Relaxed structures from a DFT study of a Ga dangling bond (backed by three N) near the interface of SiO2 on the polar faces of GaN

They can include metastable forms and reference structures, such as a clean host or a free molecule. Learned potentials proposed many of the starting structures, and made any amorphous part.

A reaction's end (FGa79H7N75O73Si33), relaxed in HSE06:
268
Lattice="11.4786 0 0 -0.4415 11.4701 0 0.483 -0.349 25.1699" pbc="T T T"
N 2.303 8.866 0.447
N 8.457 7.219 0.514
N 4.592 11.128 0.616
N 9.379 4.198 0.708
N 3.222 5.748 0.722
N 0.118 6.495 0.725
N 5.409 8.025 0.698
N 6.245 4.894 0.752
N 10.708 9.578 0.834
N 1.889 0.475 0.856
N 10.31 1.204 0.915
N 7.194 1.939 0.908
N 1.007 3.482 0.857
N 7.718 10.366 0.857
N 4.107 2.734 0.972
Ga 4.071 9.363 1.226
Ga 8.011 5.448 1.268
Ga 1.879 7.077 1.269
Ga 10.253 7.75 1.258
Ga 7.197 8.56 1.33
Ga 1.026 10.104 1.323
Ga 6.756 0.127 1.393
Ga 3.717 0.896 1.36
Ga 8.974 2.447 1.442
Ga 2.761 4.009 1.439
Ga 11.121 4.754 1.367
Ga 4.995 6.216 1.376
Ga 0.561 1.717 1.504
Ga 5.876 3.199 1.53
Ga 9.453 10.903 1.498
N 10.247 7.786 3.247
N 4.087 9.328 3.225
N 3.674 0.9 3.338
N 11.142 4.735 3.323
N 8.055 5.507 3.257
N 4.982 6.267 3.316
N 1.894 7.058 3.252
N 7.185 8.546 3.282
N 1.018 10.081 3.284
N 6.747 0.13 3.351
N 0.579 1.688 3.423
N 8.947 2.449 3.393
N 5.863 3.202 3.442
N 2.762 3.989 3.371
N 9.414 10.856 3.421
Ga 3.211 5.781 3.948
Ga 0.116 6.534 3.904
Ga 8.502 7.271 3.937
Ga 5.409 8.06 3.924
Ga 2.344 8.826 3.932
Ga 10.738 9.55 3.947
Ga 1.907 0.387 3.967
Ga 10.284 1.18 4.025
Ga 7.186 1.911 4.01
Ga 4.079 2.69 4.003
Ga 0.995 3.485 3.997
Ga 9.37 4.252 3.963
Ga 6.311 5.008 3.98
Ga 7.632 10.324 3.972
Ga 4.539 11.089 3.963
N 1.89 0.386 5.919
N 7.169 1.92 5.945
N 0.993 3.467 5.927
N 9.366 4.251 5.913
N 6.3 5.008 5.926
N 3.223 5.768 5.894
N 0.122 6.528 5.876
N 8.501 7.282 5.899
N 5.421 8.055 5.895
N 2.346 8.833 5.893
N 10.743 9.561 5.899
N 7.631 10.327 5.926
N 4.541 11.094 5.926
N 10.282 1.167 5.97
N 4.072 2.698 5.952
Ga 8.935 2.457 6.532
Ga 11.144 4.737 6.526
Ga 1.901 7.043 6.502
Ga 10.265 7.795 6.535
Ga 9.411 10.822 6.543
Ga 6.752 0.132 6.564
Ga 3.646 0.897 6.553
Ga 0.591 1.677 6.563
Ga 5.853 3.221 6.551
Ga 2.745 3.999 6.553
Ga 8.049 5.515 6.587
Ga 4.979 6.276 6.567
Ga 7.184 8.551 6.567
Ga 4.108 9.315 6.571
Ga 1.01 10.085 6.571
N 1.923 7.045 8.429
N 6.761 0.137 8.52
N 3.638 0.9 8.505
N 0.603 1.668 8.519
N 8.917 2.452 8.458
N 5.839 3.228 8.498
N 2.713 4.01 8.493
N 11.137 4.715 8.468
N 8.027 5.51 8.55
N 4.984 6.272 8.53
N 10.257 7.798 8.489
N 7.193 8.556 8.532
N 4.123 9.314 8.546
N 1.01 10.091 8.547
N 9.431 10.808 8.492
Ga 10.264 1.171 9.006
Ga 0.153 6.52 8.996
Ga 7.161 1.948 9.121
Ga 4.045 2.728 9.055
Ga 9.368 4.22 9.116
Ga 2.327 8.795 9.134
Ga 4.543 11.132 9.118
Ga 1.902 0.394 9.222
Ga 0.97 3.459 9.18
Ga 6.26 4.984 9.23
Ga 3.21 5.772 9.169
Ga 8.507 7.282 9.195
Ga 5.457 8.024 9.199
Ga 10.743 9.541 9.205
Ga 7.67 10.34 9.161
N 10.229 1.182 10.882
N 3.981 2.757 10.94
N 0.216 6.521 10.861
N 9.351 4.205 11.049
N 7.12 1.956 11.068
N 3.223 5.765 11.093
N 2.368 8.801 11.081
N 7.737 10.369 11.107
N 4.531 11.149 11.101
N 0.89 3.429 11.202
N 6.209 4.954 11.241
N 8.501 7.269 11.173
N 5.478 8.05 11.22
N 10.786 9.484 11.248
N 1.924 0.403 11.279
Ga 4.122 9.34 11.458
Ga 8.918 2.418 11.647
Ga 11.093 4.842 11.593
Ga 6.796 0.161 11.689
Ga 3.741 1.045 11.721
Ga 0.428 1.572 11.693
Ga 5.715 3.118 11.711
Ga 10.341 7.592 11.669
Ga 9.536 10.909 11.668
Ga 2.709 3.997 11.777
Ga 8.014 5.443 11.758
Ga 1.888 7 11.766
Ga 4.91 6.265 11.945
Ga 7.266 8.623 11.877
Ga 1.092 10.031 11.92
O 10.604 6.04 13.04
O 10.966 0.346 13.168
O 4.877 2.057 13.198
H 2.718 3.936 13.308
H 1.677 6.942 13.28
O 6.652 -0.131 13.434
O 8.954 2.009 13.411
O 8.179 5.244 13.54
O 7.385 8.965 13.665
O 1.496 9.756 13.661
O 4.788 6.367 13.779
Si 9.831 0.947 14.235
Si 9.58 5.587 14.235
Si 7.077 10.384 14.387
O 8.507 11.139 14.72
Si 4.96 2.415 14.802
O 6.059 3.618 14.892
O 3.153 8.053 14.945
O 10.138 4.292 15
Si 2.381 9.48 14.961
O 3.56 10.607 14.976
Si 3.954 6.666 15.12
O 9.491 6.879 15.195
O 3.513 2.918 15.32
O 2.797 5.487 15.318
O 10.583 1.705 15.445
H 1.39 6.32 15.566
O 5.406 1.189 15.736
O 0.982 3.497 15.683
O 6.119 10.26 15.701
F 0.561 6.674 15.827
Si 10.887 3.222 15.938
Si 2.492 3.998 15.935
O 7.333 5.821 16.043
Si 4.744 11.07 15.983
Si 6.774 4.289 16.184
O 1.53 9.585 16.313
Si 8.474 6.944 16.425
O 4.788 6.741 16.539
O 7.91 3.283 16.721
O 8.148 8.515 16.693
O 10.485 9.836 16.863
O 5.623 4.407 17.324
O 10.357 3.329 17.48
O 2.632 4.122 17.511
Si 0.484 9.588 17.515
Si 9.01 9.632 17.505
O 4.26 10.795 17.498
O 8.116 10.967 17.697
O 9.106 6.447 17.83
Si 5.281 5.903 17.866
Si 8.831 3.19 18.059
O 0.543 8.201 18.36
O 0.881 10.82 18.512
O 6.61 6.405 18.691
O 8.576 1.811 18.841
Si 2.751 4.858 18.927
O 4.071 5.803 18.924
Si 4.891 -0.193 19.032
Si 8.018 0.308 19.007
Si 8.153 5.96 19.048
O 9.369 9.188 19.025
O 8.378 4.354 19.099
O 6.429 0.263 19.166
O 1.467 5.795 19.211
O 3.999 1.139 19.287
Si 1.007 7.294 19.615
O 2.905 3.636 19.947
O 4.037 10.032 20.011
Si 1.193 -0.149 20.051
O 1.655 1.383 20.294
Si 3.132 2.082 20.289
O 2.3 8.008 20.269
O 8.624 6.622 20.433
Si 9.437 10.097 20.368
O 8.158 11.075 20.352
O 10.699 11.093 20.491
O 11.249 7.123 20.671
Si 2.88 9.358 20.942
O 1.678 10.432 21.023
Si 9.78 7.359 21.295
O 9.491 8.943 21.481
O 3.964 2.19 21.666
O 5.358 0.05 22.35
O 3.25 8.943 22.476
Si 4.832 1.484 22.811
O 9.646 6.755 22.817
O 5.734 8.967 23.423
O 4.933 4.503 23.503
O 1.138 7.653 23.525
O 9.791 2.244 23.624
O 6.034 2.257 23.581
O 8.366 4.422 23.647
O 11.061 4.609 23.553
O 2.338 5.05 23.568
O 6.974 6.574 23.664
O 7.789 -0.241 23.827
O 1.121 1.19 23.75
O 4.274 6.928 23.817
O 8.321 8.644 23.839
Si 2.3 8.708 23.789
Ga 5.605 10.706 23.791
O 9.909 10.66 23.846
Ga 0.774 5.904 23.933
Si 8.528 7.059 23.943
O 1.653 10.207 23.882
O 3.697 1.042 23.952
Ga 6.606 4.016 23.969
Ga 10.855 0.901 24.109
Si 9.796 3.78 24.054
Si 3.784 5.397 24.095
Si 5.738 7.568 24.099
Si 2.316 0.284 24.268
Si 8.445 10.174 24.26
H 1.499 3.077 25.006
H 11.136 9.352 24.989
H 7.648 1.554 25.054
H 4.672 2.4 25.128

A reaction's end (FGa79H7N75O73Si33), relaxed in HSE06:
268
Lattice="11.4786 0 0 -0.4415 11.4701 0 0.483 -0.349 25.1699" pbc="T T T"
N 2.3 8.878 0.449
N 8.457 7.239 0.518
N 4.591 11.143 0.611
N 9.376 4.217 0.708
N 3.22 5.765 0.727
N 0.114 6.512 0.728
N 5.41 8.042 0.7
N 6.244 4.914 0.751
N 10.709 9.597 0.833
N 7.718 10.38 0.847
N 1.888 0.492 0.857
N 10.309 1.222 0.912
N 7.191 1.958 0.901
N 1.007 3.505 0.857
N 4.105 2.757 0.971
Ga 4.07 9.379 1.224
Ga 8.008 5.467 1.268
Ga 1.876 7.093 1.271
Ga 10.252 7.769 1.259
Ga 7.195 8.577 1.33
Ga 1.026 10.121 1.324
Ga 6.756 0.145 1.383
Ga 3.719 0.917 1.351
Ga 8.97 2.466 1.436
Ga 2.759 4.03 1.446
Ga 11.117 4.772 1.368
Ga 4.993 6.234 1.379
Ga 0.56 1.739 1.497
Ga 5.874 3.22 1.528
Ga 9.451 10.922 1.491
N 10.244 7.812 3.247
N 4.084 9.352 3.225
N 6.744 0.158 3.342
N 3.677 0.929 3.33
N 11.139 4.762 3.324
N 8.051 5.534 3.258
N 4.977 6.292 3.32
N 1.891 7.081 3.253
N 7.181 8.571 3.281
N 1.018 10.105 3.285
N 0.578 1.719 3.416
N 8.943 2.479 3.386
N 5.862 3.23 3.44
N 2.761 4.018 3.379
N 9.41 10.883 3.413
Ga 0.113 6.561 3.905
Ga 8.499 7.299 3.936
Ga 5.406 8.085 3.924
Ga 2.342 8.847 3.933
Ga 10.734 9.578 3.941
Ga 1.909 0.418 3.952
Ga 10.281 1.211 4.01
Ga 7.183 1.938 4.005
Ga 4.08 2.718 4.002
Ga 0.991 3.514 3.998
Ga 9.368 4.28 3.962
Ga 6.309 5.035 3.982
Ga 3.207 5.811 3.958
Ga 7.626 10.352 3.961
Ga 4.538 11.116 3.956
N 1.895 0.426 5.9
N 7.165 1.955 5.94
N 0.989 3.507 5.93
N 9.365 4.289 5.912
N 6.297 5.043 5.93
N 3.215 5.808 5.91
N 0.119 6.562 5.878
N 8.496 7.318 5.898
N 5.415 8.084 5.898
N 2.344 8.853 5.898
N 10.738 9.598 5.892
N 7.619 10.362 5.912
N 4.537 11.125 5.921
N 10.277 1.21 5.951
N 4.076 2.734 5.952
Ga 3.648 0.933 6.548
Ga 0.587 1.709 6.544
Ga 8.931 2.495 6.525
Ga 2.747 4.031 6.549
Ga 11.14 4.778 6.535
Ga 1.883 7.071 6.529
Ga 10.263 7.83 6.53
Ga 1.015 10.126 6.54
Ga 9.397 10.868 6.514
Ga 6.747 0.169 6.562
Ga 5.856 3.258 6.557
Ga 8.047 5.55 6.59
Ga 4.977 6.308 6.576
Ga 7.177 8.588 6.561
Ga 4.104 9.348 6.567
N 8.911 2.501 8.448
N 6.753 0.182 8.518
N 3.646 0.946 8.499
N 0.6 1.702 8.494
N 5.849 3.274 8.507
N 2.721 4.046 8.489
N 11.136 4.765 8.481
N 1.887 7.073 8.482
N 10.252 7.849 8.481
N 7.175 8.601 8.522
N 4.113 9.352 8.549
N 1.029 10.147 8.5
N 9.406 10.871 8.451
N 8.03 5.553 8.55
N 4.978 6.303 8.55
Ga 10.258 1.223 8.986
Ga 7.165 1.988 9.132
Ga 4.057 2.768 9.056
Ga 9.368 4.258 9.128
Ga 0.097 6.561 9.061
Ga 2.316 8.851 9.11
Ga 10.744 9.63 9.123
Ga 4.541 11.172 9.121
Ga 1.907 0.441 9.204
Ga 0.973 3.49 9.157
Ga 3.208 5.796 9.168
Ga 8.496 7.336 9.184
Ga 5.447 8.064 9.204
Ga 7.662 10.384 9.151
Ga 6.277 5.026 9.253
N 10.224 1.255 10.861
N 4.006 2.812 10.94
N 0.091 6.576 10.977
N 7.127 1.994 11.084
N 0.919 3.442 11.133
N 9.359 4.239 11.054
N 3.189 5.806 11.132
N 8.486 7.343 11.136
N 2.334 8.84 11.09
N 10.805 9.655 11.068
N 7.727 10.413 11.1
N 4.525 11.182 11.106
N 5.445 8.084 11.222
N 1.946 0.455 11.258
N 6.246 5.008 11.284
Ga 4.103 9.381 11.476
Ga 1.829 7.052 11.552
Ga 9.531 10.978 11.613
Ga 6.794 0.198 11.706
Ga 3.754 1.096 11.727
Ga 0.439 1.608 11.652
Ga 8.924 2.458 11.674
Ga 5.732 3.163 11.729
Ga 11.109 4.794 11.661
Ga 10.277 7.866 11.658
Ga 2.695 3.998 11.78
Ga 8.081 5.525 11.778
Ga 7.245 8.661 11.868
Ga 1.041 10.114 11.907
Ga 4.92 6.3 11.966
O 11.006 0.327 13.118
O 4.873 2.07 13.193
H 2.693 3.943 13.306
O 9.019 1.98 13.423
O 11.206 5.303 13.407
H 1.084 6.566 13.377
H 1.69 7.07 13.445
F 10.51 8.135 13.384
O 6.655 -0.085 13.453
O 8.524 5.417 13.506
O 1.566 9.777 13.604
O 7.258 8.954 13.655
O 4.773 6.305 13.788
Si 9.883 0.883 14.224
Si 9.889 5.36 14.343
Si 7.065 10.385 14.378
O 8.535 11.075 14.659
Si 4.953 2.417 14.806
O 3.115 7.993 14.829
O 6.116 3.57 14.888
Si 2.407 9.456 14.921
O 3.604 10.549 14.964
Si 3.923 6.613 15.126
O 9.916 4.013 15.227
O 3.493 2.922 15.285
O 2.773 5.46 15.324
O 9.9 6.579 15.42
O 10.658 1.526 15.487
O 5.36 1.182 15.746
O 6.15 10.289 15.726
O 0.933 3.462 15.759
Si 2.455 3.987 15.93
O 7.495 5.713 16.028
Si 4.75 11.058 15.991
Si 10.872 3.037 16.052
Si 6.841 4.219 16.196
O 1.552 9.505 16.273
O 4.791 6.74 16.525
Si 8.688 6.772 16.45
O 8.325 8.358 16.62
O 7.863 3.144 16.822
O 10.537 9.828 16.877
O 5.639 4.404 17.271
O 2.668 4.061 17.503
Si 0.532 9.54 17.501
Si 9.064 9.525 17.482
O 4.225 10.76 17.489
O 10.353 3.099 17.605
O 8.122 10.83 17.699
Si 5.298 5.883 17.84
O 9.171 6.331 17.93
Si 8.804 3.055 18.143
O 0.574 8.127 18.314
O 0.971 10.749 18.505
O 6.634 6.346 18.68
O 8.535 1.677 18.919
Si 2.776 4.813 18.906
O 4.09 5.768 18.903
Si 4.869 -0.257 19.029
Si 8.008 0.162 19.014
O 9.41 9.07 19.005
Si 8.153 5.862 19.093
O 6.423 0.119 19.163
O 8.358 4.25 19.16
O 1.483 5.743 19.177
O 4.024 1.102 19.3
Si 1.005 7.228 19.594
O 2.916 3.6 19.939
Si 1.204 -0.196 20.03
O 3.992 9.977 20.004
O 1.668 1.335 20.277
Si 3.14 2.047 20.283
O 2.269 7.955 20.287
Si 9.464 10.002 20.335
O 8.144 10.917 20.352
O 10.692 11.047 20.403
O 8.6 6.538 20.487
O 11.24 7.026 20.636
Si 2.847 9.31 20.949
O 1.643 10.381 21.042
Si 9.789 7.284 21.296
O 9.556 8.877 21.471
O 3.954 2.177 21.669
O 5.354 0.049 22.349
O 3.239 8.919 22.482
Si 4.834 1.485 22.811
O 9.665 6.733 22.841
O 5.74 8.974 23.421
O 4.925 4.5 23.513
O 1.117 7.668 23.537
O 6.038 2.262 23.573
O 9.786 2.251 23.629
O 8.364 4.424 23.646
O 11.072 4.601 23.558
O 2.335 5.071 23.573
O 1.126 1.203 23.748
O 6.982 6.585 23.67
O 7.791 -0.23 23.821
O 4.285 6.932 23.82
Si 2.29 8.715 23.796
O 8.338 8.656 23.821
Ga 5.608 10.712 23.787
O 9.914 10.674 23.84
Ga 0.767 5.915 23.936
Si 8.536 7.072 23.945
O 1.66 10.22 23.883
O 3.705 1.05 23.961
Ga 6.604 4.023 23.967
Ga 10.859 0.914 24.106
Si 9.794 3.789 24.055
Si 3.783 5.407 24.101
Si 5.744 7.576 24.1
Si 8.449 10.186 24.249
Si 2.319 0.297 24.269
H 7.644 1.576 25.047
H 1.502 3.106 25.006
H 11.138 9.367 24.987
H 4.664 2.43 25.127

A reaction's end (FGa79H5N75O73Si33), relaxed in HSE06:
266
Lattice="11.4786 0 0 -0.4415 11.4701 0 0.483 -0.349 25.1699" pbc="T T T"
N 2.303 8.86 0.446
N 8.457 7.217 0.514
N 4.592 11.125 0.617
N 9.379 4.195 0.708
N 3.222 5.744 0.723
N 0.117 6.492 0.726
N 5.41 8.022 0.698
N 6.246 4.891 0.752
N 10.708 9.575 0.834
N 1.887 0.47 0.857
N 10.309 1.201 0.914
N 7.194 1.936 0.908
N 1.007 3.479 0.858
N 7.718 10.363 0.856
N 4.106 2.732 0.973
Ga 4.071 9.359 1.225
Ga 8.01 5.445 1.267
Ga 1.879 7.074 1.27
Ga 10.252 7.747 1.259
Ga 7.196 8.557 1.33
Ga 1.027 10.098 1.322
Ga 6.755 0.124 1.394
Ga 3.716 0.893 1.359
Ga 8.973 2.444 1.442
Ga 2.76 4.006 1.44
Ga 11.12 4.751 1.367
Ga 4.995 6.212 1.376
Ga 0.56 1.713 1.503
Ga 5.875 3.196 1.529
Ga 9.452 10.9 1.498
N 10.245 7.784 3.248
N 4.086 9.325 3.225
N 3.673 0.898 3.337
N 11.141 4.732 3.324
N 8.053 5.505 3.257
N 4.98 6.264 3.316
N 1.893 7.055 3.253
N 7.184 8.544 3.282
N 1.017 10.078 3.284
N 6.747 0.128 3.352
N 0.577 1.685 3.423
N 8.946 2.446 3.393
N 5.862 3.199 3.441
N 2.761 3.986 3.373
N 9.412 10.854 3.42
Ga 3.21 5.779 3.949
Ga 0.114 6.531 3.904
Ga 8.501 7.268 3.936
Ga 5.409 8.057 3.922
Ga 2.343 8.823 3.932
Ga 10.736 9.548 3.946
Ga 1.906 0.385 3.965
Ga 10.283 1.178 4.025
Ga 7.185 1.909 4.011
Ga 4.078 2.687 4.002
Ga 0.994 3.482 3.996
Ga 9.368 4.249 3.963
Ga 6.31 5.005 3.979
Ga 7.631 10.322 3.971
Ga 4.538 11.087 3.961
N 1.888 0.385 5.918
N 7.167 1.919 5.946
N 0.991 3.465 5.927
N 9.363 4.248 5.912
N 6.298 5.006 5.925
N 3.222 5.766 5.896
N 0.12 6.526 5.878
N 8.498 7.28 5.898
N 5.419 8.054 5.894
N 2.344 8.831 5.895
N 10.74 9.56 5.898
N 7.629 10.326 5.926
N 4.539 11.093 5.924
N 10.28 1.166 5.971
N 4.071 2.696 5.952
Ga 8.932 2.455 6.534
Ga 11.14 4.733 6.525
Ga 1.899 7.04 6.503
Ga 10.261 7.795 6.531
Ga 9.408 10.821 6.543
Ga 6.749 0.132 6.565
Ga 3.645 0.896 6.553
Ga 0.588 1.676 6.563
Ga 5.851 3.22 6.553
Ga 2.744 3.995 6.551
Ga 8.046 5.512 6.588
Ga 4.98 6.275 6.565
Ga 7.181 8.55 6.566
Ga 4.108 9.314 6.567
Ga 1.006 10.085 6.568
N 1.92 7.042 8.435
N 6.757 0.137 8.521
N 3.636 0.899 8.504
N 0.6 1.669 8.52
N 8.914 2.452 8.46
N 5.836 3.228 8.499
N 2.711 4.005 8.492
N 11.132 4.711 8.468
N 4.986 6.272 8.528
N 10.251 7.799 8.485
N 7.189 8.556 8.53
N 4.123 9.315 8.543
N 1.005 10.094 8.545
N 9.428 10.807 8.492
N 8.025 5.508 8.551
Ga 10.261 1.171 9.007
Ga 0.139 6.516 8.982
Ga 7.157 1.947 9.124
Ga 4.044 2.724 9.061
Ga 9.362 4.218 9.123
Ga 2.329 8.806 9.117
Ga 4.54 11.133 9.121
Ga 1.9 0.397 9.224
Ga 0.968 3.459 9.183
Ga 6.259 4.982 9.237
Ga 3.218 5.761 9.156
Ga 8.501 7.283 9.195
Ga 5.454 8.024 9.202
Ga 10.74 9.54 9.206
Ga 7.667 10.339 9.16
N 0.196 6.518 10.85
N 10.226 1.182 10.882
N 3.978 2.757 10.944
N 7.115 1.956 11.071
N 9.343 4.204 11.058
N 3.231 5.756 11.088
N 2.365 8.811 11.073
N 7.734 10.369 11.106
N 4.524 11.15 11.104
N 0.887 3.432 11.207
N 6.206 4.954 11.247
N 8.493 7.271 11.168
N 5.473 8.052 11.221
N 10.784 9.481 11.249
N 1.921 0.407 11.276
Ga 4.122 9.343 11.471
Ga 11.088 4.84 11.604
Ga 1.892 7.007 11.61
Ga 6.793 0.16 11.69
Ga 3.739 1.048 11.735
Ga 0.425 1.572 11.694
Ga 8.913 2.413 11.65
Ga 5.71 3.118 11.721
Ga 10.329 7.591 11.68
Ga 9.531 10.907 11.667
Ga 2.706 3.993 11.793
Ga 8.009 5.448 11.768
Ga 7.261 8.623 11.879
Ga 1.085 10.04 11.925
Ga 4.912 6.267 11.965
O 10.556 6.048 13.017
O 10.961 0.334 13.165
O 4.872 2.056 13.205
H 2.733 3.932 13.32
F 1.603 6.871 13.341
O 6.647 -0.147 13.431
O 8.95 1.996 13.411
O 8.15 5.297 13.559
O 1.543 9.79 13.646
O 7.399 8.961 13.667
O 4.79 6.384 13.782
Si 9.831 0.938 14.236
Si 9.573 5.578 14.235
Si 7.074 10.377 14.39
O 8.503 11.134 14.726
Si 4.951 2.426 14.813
O 6.051 3.634 14.884
O 10.137 4.254 14.941
O 3.245 8.12 14.974
Si 2.41 9.497 14.956
O 3.541 10.672 14.999
Si 3.948 6.679 15.132
O 3.5 2.906 15.334
O 9.604 6.821 15.269
O 10.598 1.692 15.439
O 2.862 5.483 15.371
O 5.436 1.21 15.745
O 0.98 3.526 15.667
O 6.113 10.261 15.701
Si 10.897 3.217 15.915
Si 2.495 4.023 15.941
O 7.382 5.812 16.048
Si 4.75 11.093 15.99
Si 6.777 4.292 16.177
O 1.51 9.555 16.285
Si 8.518 6.927 16.448
O 4.832 6.768 16.536
O 7.903 3.269 16.709
O 8.183 8.501 16.674
O 10.49 9.853 16.867
O 5.632 4.419 17.318
O 10.352 3.347 17.451
O 2.601 4.075 17.531
Si 0.489 9.577 17.504
Si 9.015 9.63 17.502
O 4.275 10.811 17.508
O 8.104 10.952 17.696
Si 5.284 5.916 17.855
O 9.123 6.453 17.87
Si 8.831 3.187 18.041
O 0.532 8.159 18.307
O 0.909 10.784 18.52
O 6.611 6.402 18.7
O 8.6 1.803 18.822
Si 2.749 4.849 18.92
O 4.062 5.803 18.9
Si 4.901 -0.183 19.041
Si 8.025 0.308 19.004
O 9.375 9.182 19.021
O 8.374 4.343 19.09
Si 8.147 5.949 19.064
O 6.439 0.275 19.183
O 1.465 5.791 19.211
O 4.008 1.148 19.297
Si 1 7.29 19.595
Si 1.205 -0.151 20.048
O 2.916 3.648 19.968
O 4.044 10.036 20.014
O 2.278 8.036 20.241
O 1.654 1.388 20.271
Si 3.132 2.089 20.29
O 8.171 11.078 20.348
Si 9.444 10.093 20.364
O 8.616 6.602 20.456
O 10.712 11.082 20.483
O 11.242 7.13 20.654
Si 2.881 9.365 20.937
O 1.696 10.456 21.039
Si 9.777 7.355 21.296
O 9.487 8.939 21.479
O 3.95 2.182 21.678
O 5.357 0.047 22.352
O 3.246 8.925 22.465
Si 4.829 1.481 22.814
O 9.655 6.757 22.823
O 5.73 8.964 23.425
O 4.933 4.5 23.504
O 1.136 7.648 23.525
O 9.791 2.24 23.625
O 6.033 2.254 23.581
O 8.367 4.418 23.646
O 11.062 4.603 23.554
O 2.337 5.046 23.571
O 1.123 1.183 23.749
O 6.976 6.571 23.664
O 7.79 -0.243 23.827
O 4.274 6.924 23.819
O 8.318 8.642 23.839
Si 2.302 8.7 23.784
Ga 5.605 10.704 23.792
O 9.909 10.656 23.846
Ga 0.773 5.9 23.934
Si 8.529 7.057 23.943
O 1.661 10.201 23.881
O 3.701 1.036 23.961
Ga 6.606 4.013 23.969
Ga 10.856 0.897 24.109
Si 9.795 3.776 24.054
Si 3.783 5.393 24.096
Si 5.739 7.564 24.099
Si 2.318 0.278 24.269
Si 8.445 10.172 24.259
H 1.5 3.075 25.006
H 11.135 9.348 24.989
H 7.648 1.55 25.054
H 4.671 2.399 25.129
